Relaxed crystal structures

FeCoIrPt (P4mm), relaxed in r2SCAN:
{"group": "P4mm", "cell": {"a": 2.725, "c": 7.167}, "sites": [["Fe", "1a", 0, 0, 0], ["Pt", "1b", 0.5, 0.5, 0.2579], ["Co", "1a", 0, 0, 0.5146], ["Ir", "1b", 0.5, 0.5, 0.756]]}

MnFe2CoPt4 (P4/mmm), relaxed in r2SCAN:
{"group": "P4/mmm", "cell": {"a": 5.526, "c": 3.659}, "sites": [["Mn", "1a", 0, 0, 0], ["Co", "1c", 0.5, 0.5, 0], ["Fe", "2f", 0, 0.5, 0], ["Pt", "4k", 0.2518, 0.2518, 0.5]]}

FeCoIrPt (P42/mmc), relaxed in r2SCAN:
{"group": "P4_2/mmc", "cell": {"a": 3.876, "c": 7.096}, "sites": [["Fe", "2e", 0, 0, 0.25], ["Co", "2f", 0.5, 0.5, 0.25], ["Ir", "2c", 0, 0.5, 0], ["Pt", "2d", 0, 0.5, 0.5]]}

Fe8NiPt7 (P4/mmm), relaxed in r2SCAN:
{"group": "P4/mmm", "cell": {"a": 7.663, "c": 3.704}, "sites": [["Ni", "1a", 0, 0, 0], ["Pt", "1c", 0.5, 0.5, 0], ["Pt", "2f", 0, 0.5, 0], ["Pt", "4j", 0.245, 0.245, 0], ["Fe", "4m", 0.24, 0, 0.5], ["Fe", "4o", 0.2487, 0.5, 0.5]]}

Fe7OsPt8 (I4/mmm), relaxed in r2SCAN:
{"group": "I4/mmm", "cell": {"a": 7.686, "c": 7.595}, "sites": [["Os", "2a", 0, 0, 0], ["Fe", "2b", 0, 0, 0.5], ["Fe", "4c", 0, 0.5, 0], ["Fe", "8h", 0.2471, 0.2471, 0], ["Pt", "16n", 0, 0.2504, 0.2524]]}
